Relaxed structures from a DFT study of V on Si's site at the antiphase boundary on (110) in SiC (F-43m)

They can include metastable forms and reference structures, such as a clean host or a free molecule. Learned potentials proposed many of the starting structures, and made any amorphous part.

A guest at one site (C176Si175V, charge +1), relaxed in r2SCAN:
352
Lattice="6.1609 -8.7129 0 6.1609 8.7129 0 0 0 34.0665" pbc="T T T"
Si 4.62 -6.327 0.666
Si 7.701 -6.324 0.674
C 6.16 -5.238 0.68
Si 1.54 -1.97 0.668
Si 4.62 -1.969 0.666
Si 7.701 -1.969 0.664
Si 10.782 -1.969 0.666
C 3.079 -0.879 0.683
C 6.161 -0.881 0.678
C 9.241 -0.881 0.678
Si 4.622 2.386 0.666
Si 7.701 2.386 0.665
C 3.081 3.475 0.68
C 6.161 3.476 0.679
C 9.241 3.476 0.679
C 6.162 7.834 0.683
Si 6.159 -8.502 2.221
Si 3.08 -4.146 2.216
Si 6.16 -4.144 2.212
Si 9.243 -4.144 2.212
C 4.62 -3.058 2.206
C 7.701 -3.059 2.205
Si 3.082 0.211 2.221
Si 6.162 0.211 2.214
Si 9.241 0.211 2.214
C 1.54 1.3 2.228
C 4.62 1.298 2.206
C 7.701 1.298 2.205
C 10.782 1.298 2.206
Si 6.162 4.567 2.216
C 4.621 5.655 2.206
C 7.701 5.656 2.208
Si 4.616 -6.328 3.732
Si 7.701 -6.312 3.749
Si 1.54 -1.971 3.736
Si 4.621 -1.968 3.73
Si 7.701 -1.964 3.727
Si 10.781 -1.968 3.73
Si 4.625 2.385 3.732
Si 7.701 2.385 3.732
C 6.158 -5.24 3.776
C 3.08 -0.882 3.78
C 6.16 -0.882 3.772
C 9.242 -0.882 3.772
C 3.083 3.473 3.776
C 6.161 3.472 3.775
C 9.241 3.472 3.775
C 6.161 7.831 3.78
C 4.617 -3.058 5.247
C 7.701 -3.056 5.248
C 4.624 5.654 5.247
Si 6.14 -8.517 5.338
Si 3.078 -4.146 5.32
Si 6.157 -4.125 5.299
Si 9.245 -4.125 5.299
Si 3.102 0.196 5.338
Si 6.166 0.21 5.32
Si 9.236 0.21 5.32
C 1.54 1.269 5.292
C 4.624 1.294 5.251
C 7.701 1.295 5.251
C 10.778 1.294 5.251
Si 6.163 4.567 5.32
C 7.701 5.649 5.251
Si 4.599 -6.353 6.775
V 7.701 -6.237 6.761
Si 1.54 -1.993 6.775
Si 4.631 -1.99 6.776
Si 7.701 -1.975 6.772
Si 10.771 -1.99 6.776
Si 4.642 2.36 6.775
Si 7.701 2.367 6.777
C 6.095 -5.183 6.927
C 3.087 -0.906 6.913
C 6.162 -0.887 6.905
C 9.241 -0.887 6.905
C 3.146 3.53 6.927
C 6.168 3.472 6.91
C 9.235 3.472 6.91
C 6.154 7.807 6.913
C 6.172 -4.565 8.394
C 3.09 -0.21 8.378
C 6.162 -0.204 8.392
C 9.24 -0.204 8.392
C 3.07 4.148 8.394
C 6.158 4.151 8.391
C 9.244 4.151 8.391
C 6.151 8.503 8.378
Si 4.616 -3.461 8.527
Si 7.701 -3.442 8.528
Si 4.627 0.889 8.528
Si 7.701 0.891 8.527
Si 10.775 0.889 8.528
Si 7.701 5.248 8.525
Si 4.625 5.252 8.527
Si 1.54 0.837 8.561
Si 6.156 -5.666 9.986
C 4.622 -2.386 10.048
Si 3.081 -1.307 9.986
Si 6.161 -1.299 9.98
Si 9.241 -1.299 9.98
C 1.54 1.969 10.037
C 4.621 1.969 10.046
C 7.701 1.971 10.048
C 10.781 1.969 10.046
Si 3.086 3.047 9.986
Si 6.163 3.054 9.98
Si 9.24 3.054 9.98
C 4.619 6.327 10.048
C 7.701 6.328 10.047
Si 6.16 7.405 9.986
C 7.701 -2.382 10.051
C 6.162 -4.565 11.524
C 3.081 -0.207 11.524
C 6.161 -0.206 11.526
C 9.241 -0.206 11.526
C 3.08 4.148 11.524
C 6.161 4.149 11.525
C 9.242 4.149 11.525
C 6.16 8.506 11.524
Si 4.62 -3.478 11.569
Si 7.701 -3.477 11.568
Si 1.54 0.874 11.57
Si 4.623 0.88 11.569
Si 7.701 0.881 11.568
Si 10.78 0.88 11.569
Si 4.622 5.235 11.569
Si 7.701 5.235 11.568
Si 6.16 -5.657 13.086
C 4.621 -2.388 13.094
C 7.701 -2.389 13.094
Si 3.081 -1.302 13.086
Si 6.161 -1.3 13.085
Si 9.241 -1.3 13.085
C 1.54 1.969 13.091
C 4.621 1.969 13.094
C 7.701 1.969 13.095
C 10.782 1.969 13.094
Si 3.081 3.056 13.086
Si 6.162 3.056 13.085
Si 9.241 3.056 13.085
C 4.62 6.324 13.094
C 7.701 6.325 13.094
Si 6.16 7.411 13.086
C 6.161 -4.565 14.622
Si 4.621 -3.476 14.635
Si 7.701 -3.476 14.635
C 3.081 -0.209 14.622
C 6.161 -0.209 14.622
C 9.241 -0.209 14.622
Si 1.54 0.879 14.634
Si 4.621 0.88 14.635
Si 7.701 0.881 14.635
Si 10.781 0.88 14.635
C 3.08 4.147 14.622
C 6.161 4.148 14.622
C 9.242 4.148 14.622
Si 4.621 5.237 14.635
Si 7.701 5.237 14.635
C 6.161 8.504 14.622
Si 6.161 -5.656 16.172
C 4.621 -2.387 16.166
C 7.701 -2.387 16.166
Si 3.081 -1.299 16.172
Si 6.161 -1.299 16.172
Si 9.241 -1.299 16.172
C 1.54 1.969 16.165
C 4.621 1.969 16.166
C 7.701 1.969 16.167
C 10.782 1.969 16.166
Si 3.081 3.057 16.172
Si 6.161 3.057 16.172
Si 9.241 3.057 16.172
C 4.621 6.325 16.166
C 7.701 6.326 16.166
Si 6.161 7.414 16.172
C 6.161 -4.565 17.71
Si 4.621 -3.476 17.708
Si 7.701 -3.476 17.708
C 3.081 -0.208 17.711
C 6.161 -0.208 17.711
C 9.241 -0.208 17.711
Si 1.54 0.881 17.708
Si 4.621 0.881 17.708
Si 7.701 0.881 17.708
Si 10.781 0.881 17.708
C 3.08 4.148 17.711
C 6.161 4.148 17.711
C 9.241 4.148 17.711
Si 4.621 5.237 17.708
Si 7.701 5.237 17.708
C 6.161 8.505 17.711
C 4.621 -2.387 19.238
C 7.701 -2.387 19.238
C 1.54 1.969 19.238
C 4.621 1.969 19.238
C 7.701 1.97 19.239
C 10.782 1.969 19.238
C 4.621 6.326 19.238
C 7.701 6.326 19.238
Si 6.161 -5.656 19.258
Si 3.08 -1.3 19.259
Si 6.161 -1.3 19.259
Si 9.241 -1.3 19.259
Si 3.081 3.057 19.258
Si 6.161 3.057 19.259
Si 9.241 3.057 19.259
Si 6.161 7.413 19.259
C 6.161 -4.562 20.808
Si 4.621 -3.476 20.774
Si 7.701 -3.476 20.774
C 3.08 -0.206 20.808
C 6.161 -0.206 20.808
C 9.241 -0.206 20.808
Si 1.54 0.881 20.774
Si 4.621 0.881 20.774
Si 7.701 0.881 20.774
Si 10.782 0.881 20.774
C 3.08 4.15 20.808
C 6.161 4.151 20.808
C 9.241 4.151 20.808
Si 4.621 5.237 20.774
Si 7.701 5.237 20.774
C 6.161 8.507 20.808
C 4.621 -2.383 22.286
C 7.701 -2.384 22.286
C 1.54 1.973 22.286
C 4.621 1.973 22.286
C 7.701 1.973 22.286
C 10.782 1.973 22.286
C 4.621 6.329 22.286
C 7.701 6.329 22.286
Si 6.161 -5.659 22.362
Si 3.08 -1.302 22.362
Si 6.161 -1.302 22.362
Si 9.241 -1.302 22.362
Si 3.08 3.054 22.362
Si 6.161 3.054 22.362
Si 9.241 3.054 22.362
Si 6.161 7.411 22.362
Si 4.621 -3.464 23.811
Si 7.701 -3.464 23.811
Si 1.54 0.892 23.811
Si 4.621 0.892 23.811
Si 7.701 0.892 23.811
Si 10.782 0.892 23.811
Si 4.621 5.248 23.811
Si 7.701 5.249 23.811
C 6.161 -4.558 23.941
C 3.08 -0.201 23.941
C 6.161 -0.201 23.941
C 9.241 -0.201 23.941
C 3.08 4.155 23.941
C 6.161 4.155 23.941
C 9.241 4.155 23.941
C 6.161 8.512 23.941
C 6.161 -5.244 25.428
C 3.08 -0.888 25.428
C 6.161 -0.888 25.428
C 9.241 -0.888 25.428
C 3.08 3.469 25.428
C 6.161 3.469 25.428
C 9.241 3.469 25.428
C 6.161 7.825 25.428
Si 4.621 -6.338 25.557
Si 7.701 -6.338 25.558
Si 1.54 -1.981 25.557
Si 4.621 -1.981 25.557
Si 7.701 -1.981 25.557
Si 10.782 -1.981 25.557
Si 4.621 2.375 25.557
Si 7.701 2.375 25.557
Si 6.161 -8.5 27.007
Si 3.08 -4.143 27.006
Si 6.161 -4.143 27.006
Si 9.241 -4.143 27.006
Si 3.08 0.213 27.007
Si 6.161 0.213 27.006
Si 9.241 0.213 27.006
Si 6.161 4.57 27.006
C 4.621 -3.062 27.083
C 7.701 -3.062 27.083
C 1.54 1.294 27.084
C 4.621 1.294 27.083
C 7.701 1.294 27.083
C 10.782 1.294 27.083
C 4.621 5.651 27.083
C 7.701 5.651 27.083
Si 4.621 -6.326 28.594
Si 7.701 -6.326 28.595
C 6.161 -5.24 28.561
Si 1.54 -1.97 28.594
Si 4.621 -1.97 28.594
Si 7.701 -1.97 28.593
Si 10.782 -1.97 28.594
C 3.08 -0.883 28.562
C 6.161 -0.883 28.561
C 9.241 -0.883 28.561
Si 4.621 2.387 28.594
Si 7.701 2.387 28.593
C 3.08 3.473 28.561
C 6.161 3.473 28.561
C 9.241 3.473 28.561
C 6.161 7.83 28.562
Si 6.161 -8.502 30.11
Si 3.08 -4.146 30.109
Si 6.161 -4.146 30.109
Si 9.241 -4.146 30.109
C 4.621 -3.059 30.13
C 7.701 -3.059 30.13
Si 3.081 0.21 30.11
Si 6.161 0.21 30.109
Si 9.241 0.21 30.109
C 1.54 1.298 30.133
C 4.621 1.298 30.13
C 7.701 1.298 30.129
C 10.781 1.298 30.13
Si 6.161 4.567 30.109
C 4.621 5.654 30.13
C 7.701 5.655 30.13
Si 4.62 -6.327 31.659
Si 7.701 -6.326 31.663
C 6.161 -5.238 31.658
Si 1.54 -1.97 31.66
Si 4.621 -1.97 31.66
Si 7.701 -1.97 31.659
Si 10.782 -1.97 31.66
C 3.08 -0.88 31.659
C 6.161 -0.881 31.657
C 9.241 -0.881 31.657
Si 4.621 2.386 31.659
Si 7.701 2.386 31.659
C 3.081 3.475 31.658
C 6.161 3.476 31.657
C 9.241 3.476 31.657
C 6.161 7.833 31.659
Si 6.161 -8.503 33.198
Si 3.08 -4.147 33.196
Si 6.161 -4.146 33.195
Si 9.241 -4.146 33.195
C 4.62 -3.058 33.202
C 7.701 -3.059 33.201
Si 3.081 0.21 33.198
Si 6.161 0.21 33.195
Si 9.241 0.21 33.195
C 1.54 1.298 33.21
C 4.621 1.298 33.202
C 7.701 1.298 33.201
C 10.781 1.298 33.202
Si 6.161 4.566 33.196
C 4.621 5.655 33.202
C 7.701 5.655 33.203

A guest at one site (C176Si175V, charge +1), relaxed in r2SCAN:
352
Lattice="6.1609 -8.7129 0 6.1609 8.7129 0 0 0 34.0665" pbc="T T T"
Si 4.619 -6.327 0.658
Si 7.702 -6.327 0.658
C 6.161 -5.24 0.675
Si 1.542 -1.972 0.661
Si 4.621 -1.972 0.662
Si 7.7 -1.972 0.662
Si 10.78 -1.972 0.661
C 3.081 -0.883 0.677
C 6.161 -0.883 0.677
C 9.241 -0.883 0.677
Si 4.621 2.383 0.663
Si 7.7 2.383 0.663
C 3.081 3.473 0.675
C 6.161 3.474 0.677
C 9.241 3.473 0.675
C 6.161 7.829 0.67
Si 6.161 -8.494 2.194
Si 3.084 -4.15 2.211
Si 9.237 -4.15 2.211
Si 6.161 -4.146 2.21
C 4.621 -3.061 2.203
C 7.701 -3.061 2.203
Si 3.084 0.207 2.213
Si 6.161 0.207 2.215
Si 9.238 0.207 2.213
C 1.541 1.295 2.201
C 4.621 1.296 2.205
C 7.701 1.296 2.205
C 10.78 1.295 2.201
Si 6.161 4.562 2.216
C 4.619 5.65 2.202
C 7.702 5.65 2.202
Si 4.627 -6.322 3.717
Si 7.695 -6.322 3.717
Si 1.559 -1.986 3.733
Si 4.626 -1.977 3.733
Si 7.696 -1.977 3.733
Si 10.762 -1.986 3.733
Si 4.622 2.383 3.733
Si 7.7 2.383 3.733
C 6.161 7.811 3.742
C 6.161 -5.239 3.773
C 3.084 -0.888 3.773
C 6.161 -0.887 3.774
C 9.237 -0.888 3.773
C 3.079 3.47 3.773
C 6.161 3.472 3.775
C 9.242 3.47 3.773
Si 3.087 -4.151 5.326
Si 9.235 -4.151 5.326
Si 6.161 -4.143 5.325
C 4.621 -3.064 5.253
C 7.701 -3.064 5.253
Si 3.101 0.195 5.325
Si 6.161 0.205 5.325
Si 9.22 0.195 5.325
C 1.563 1.303 5.252
C 4.623 1.294 5.251
C 7.698 1.294 5.251
C 10.759 1.303 5.252
Si 6.161 4.562 5.327
C 4.621 5.647 5.256
C 7.701 5.647 5.256
V 6.161 -8.534 5.353
Si 4.627 -6.336 6.796
Si 7.694 -6.336 6.796
Si 1.566 -1.99 6.777
Si 4.628 -1.987 6.781
Si 7.693 -1.987 6.781
Si 10.756 -1.99 6.777
Si 4.623 2.369 6.781
Si 7.699 2.369 6.781
C 6.161 -5.24 6.907
C 3.088 -0.886 6.913
C 6.161 -0.887 6.909
C 9.233 -0.886 6.913
C 3.082 3.465 6.912
C 6.161 3.468 6.906
C 9.24 3.465 6.912
C 6.161 7.796 7.018
C 6.161 -4.558 8.396
C 3.082 -0.199 8.395
C 6.161 -0.202 8.395
C 9.239 -0.199 8.395
C 3.078 4.155 8.393
C 6.161 4.161 8.389
C 9.243 4.155 8.393
C 6.161 8.508 8.424
Si 4.622 -3.462 8.531
Si 7.7 -3.462 8.531
Si 1.546 0.891 8.544
Si 4.624 0.894 8.53
Si 7.697 0.894 8.53
Si 10.775 0.891 8.544
Si 4.62 5.244 8.536
Si 7.701 5.243 8.536
Si 6.161 -5.656 9.984
Si 3.084 -1.299 9.984
Si 6.161 -1.299 9.982
Si 9.238 -1.299 9.984
C 4.621 1.976 10.049
C 7.7 1.976 10.049
Si 3.083 3.057 9.986
Si 6.161 3.058 9.983
Si 9.239 3.057 9.986
C 4.62 6.332 10.047
C 7.701 6.332 10.047
Si 6.161 7.41 10.011
C 4.621 -2.382 10.05
C 7.701 -2.382 10.05
C 1.541 1.975 10.055
C 10.78 1.975 10.055
C 6.161 -4.56 11.528
C 3.081 -0.203 11.528
C 6.161 -0.203 11.528
C 9.241 -0.203 11.528
C 3.08 4.154 11.529
C 6.161 4.154 11.528
C 9.241 4.154 11.529
C 6.161 8.511 11.541
Si 4.621 -3.473 11.571
Si 7.701 -3.473 11.571
Si 1.542 0.884 11.576
Si 4.622 0.884 11.57
Si 7.7 0.884 11.57
Si 10.779 0.884 11.576
Si 4.62 5.239 11.572
Si 7.701 5.239 11.572
Si 6.161 -5.653 13.088
C 4.621 -2.384 13.097
C 7.701 -2.384 13.097
Si 3.081 -1.297 13.088
Si 6.161 -1.296 13.087
Si 9.24 -1.297 13.088
C 1.54 1.973 13.1
C 4.621 1.972 13.097
C 7.701 1.972 13.097
C 10.781 1.973 13.1
Si 3.081 3.06 13.089
Si 6.161 3.06 13.087
Si 9.241 3.06 13.089
C 4.62 6.329 13.097
C 7.701 6.329 13.097
Si 6.161 7.416 13.095
C 6.161 -4.561 14.625
Si 4.621 -3.472 14.637
Si 7.701 -3.472 14.637
C 3.08 -0.205 14.625
C 6.161 -0.205 14.624
C 9.241 -0.205 14.625
Si 1.54 0.884 14.639
Si 4.621 0.884 14.637
Si 7.701 0.884 14.637
Si 10.781 0.884 14.639
C 3.08 4.151 14.625
C 6.161 4.151 14.624
C 9.241 4.151 14.625
Si 4.62 5.24 14.637
Si 7.701 5.24 14.637
C 6.161 8.508 14.629
Si 6.161 -5.652 16.174
C 4.62 -2.384 16.169
C 7.701 -2.384 16.169
Si 3.08 -1.296 16.173
Si 6.161 -1.296 16.173
Si 9.241 -1.296 16.173
C 1.54 1.973 16.17
C 4.62 1.972 16.168
C 7.701 1.972 16.168
C 10.781 1.973 16.17
Si 3.08 3.061 16.174
Si 6.161 3.061 16.173
Si 9.241 3.061 16.174
C 4.62 6.329 16.169
C 7.701 6.329 16.169
Si 6.161 7.417 16.176
C 6.161 -4.562 17.713
Si 4.62 -3.473 17.709
Si 7.701 -3.473 17.709
C 3.08 -0.205 17.713
C 6.161 -0.205 17.712
C 9.241 -0.205 17.713
Si 1.54 0.884 17.71
Si 4.621 0.884 17.709
Si 7.701 0.884 17.709
Si 10.781 0.884 17.71
C 3.08 4.151 17.713
C 6.161 4.151 17.712
C 9.241 4.151 17.713
Si 4.62 5.24 17.709
Si 7.701 5.24 17.709
C 6.161 8.508 17.714
C 4.62 -2.384 19.24
C 7.701 -2.384 19.24
C 1.54 1.972 19.24
C 4.62 1.972 19.24
C 7.701 1.972 19.24
C 10.781 1.972 19.24
C 4.62 6.328 19.24
C 7.701 6.328 19.24
Si 6.161 -5.653 19.259
Si 3.08 -1.297 19.259
Si 6.161 -1.297 19.259
Si 9.241 -1.297 19.259
Si 3.08 3.059 19.259
Si 6.161 3.059 19.259
Si 9.241 3.059 19.259
Si 6.161 7.416 19.26
C 6.161 -4.56 20.809
Si 4.62 -3.474 20.774
Si 7.701 -3.474 20.774
C 3.08 -0.204 20.809
C 6.161 -0.204 20.809
C 9.241 -0.204 20.809
Si 1.54 0.883 20.774
Si 4.62 0.883 20.774
Si 7.701 0.883 20.774
Si 10.781 0.883 20.774
C 3.08 4.153 20.809
C 6.161 4.153 20.809
C 9.241 4.153 20.809
Si 4.62 5.239 20.774
Si 7.701 5.239 20.774
C 6.161 8.509 20.809
C 4.62 -2.382 22.286
C 7.701 -2.382 22.286
C 1.54 1.975 22.286
C 4.62 1.975 22.286
C 7.701 1.975 22.286
C 10.781 1.975 22.286
C 4.62 6.331 22.286
C 7.701 6.331 22.286
Si 6.161 -5.657 22.361
Si 3.08 -1.301 22.361
Si 6.161 -1.301 22.361
Si 9.241 -1.301 22.361
Si 3.08 3.056 22.361
Si 6.161 3.056 22.361
Si 9.241 3.056 22.361
Si 6.161 7.412 22.361
Si 4.62 -3.464 23.81
Si 7.701 -3.464 23.81
Si 1.54 0.893 23.81
Si 4.62 0.893 23.81
Si 7.701 0.893 23.81
Si 10.781 0.893 23.81
Si 4.62 5.249 23.81
Si 7.701 5.249 23.81
C 6.161 -4.557 23.94
C 3.08 -0.2 23.941
C 6.161 -0.2 23.941
C 9.241 -0.2 23.941
C 3.08 4.156 23.941
C 6.161 4.156 23.941
C 9.241 4.156 23.941
C 6.161 8.513 23.941
C 6.161 -5.244 25.426
C 3.08 -0.887 25.427
C 6.161 -0.887 25.427
C 9.241 -0.887 25.427
C 3.08 3.469 25.426
C 6.161 3.469 25.427
C 9.241 3.469 25.426
C 6.161 7.826 25.426
Si 4.62 -6.337 25.555
Si 7.701 -6.337 25.555
Si 1.54 -1.981 25.555
Si 4.62 -1.981 25.555
Si 7.701 -1.981 25.555
Si 10.781 -1.981 25.555
Si 4.62 2.376 25.555
Si 7.701 2.376 25.555
Si 6.161 -8.5 27.003
Si 3.08 -4.143 27.004
Si 6.161 -4.143 27.004
Si 9.241 -4.143 27.004
Si 3.08 0.213 27.004
Si 6.161 0.213 27.004
Si 9.241 0.213 27.004
Si 6.161 4.569 27.004
C 4.62 -3.062 27.081
C 7.701 -3.062 27.081
C 1.54 1.294 27.081
C 4.62 1.294 27.081
C 7.701 1.294 27.081
C 10.781 1.294 27.081
C 4.62 5.65 27.081
C 7.701 5.65 27.081
Si 4.62 -6.327 28.59
Si 7.701 -6.327 28.59
C 6.161 -5.24 28.558
Si 1.54 -1.97 28.591
Si 4.621 -1.97 28.591
Si 7.701 -1.97 28.591
Si 10.781 -1.97 28.591
C 3.08 -0.884 28.559
C 6.161 -0.884 28.559
C 9.241 -0.884 28.559
Si 4.621 2.386 28.591
Si 7.701 2.386 28.591
C 3.08 3.473 28.558
C 6.161 3.473 28.559
C 9.241 3.473 28.558
C 6.161 7.829 28.558
Si 6.161 -8.503 30.104
Si 3.08 -4.147 30.106
Si 6.161 -4.147 30.105
Si 9.241 -4.147 30.106
C 4.62 -3.06 30.127
C 7.701 -3.06 30.127
Si 3.08 0.209 30.106
Si 6.161 0.209 30.106
Si 9.241 0.209 30.106
C 1.54 1.297 30.127
C 4.621 1.297 30.128
C 7.701 1.297 30.128
C 10.781 1.297 30.127
Si 6.161 4.566 30.106
C 4.621 5.653 30.127
C 7.701 5.653 30.127
Si 4.62 -6.327 31.654
Si 7.701 -6.327 31.654
C 6.161 -5.239 31.654
Si 1.54 -1.972 31.655
Si 4.621 -1.972 31.656
Si 7.701 -1.972 31.656
Si 10.781 -1.972 31.655
C 3.08 -0.883 31.655
C 6.161 -0.883 31.655
C 9.241 -0.883 31.655
Si 4.621 2.385 31.656
Si 7.701 2.385 31.656
C 3.081 3.474 31.654
C 6.161 3.474 31.655
C 9.241 3.474 31.654
C 6.161 7.83 31.652
Si 6.161 -8.504 33.186
Si 3.08 -4.149 33.191
Si 6.161 -4.148 33.191
Si 9.241 -4.149 33.191
C 4.62 -3.06 33.199
C 7.701 -3.06 33.199
Si 3.081 0.208 33.192
Si 6.161 0.207 33.193
Si 9.24 0.208 33.192
C 1.54 1.296 33.197
C 4.621 1.296 33.199
C 7.701 1.296 33.199
C 10.781 1.296 33.197
Si 6.161 4.564 33.193
C 4.621 5.652 33.199
C 7.701 5.652 33.199
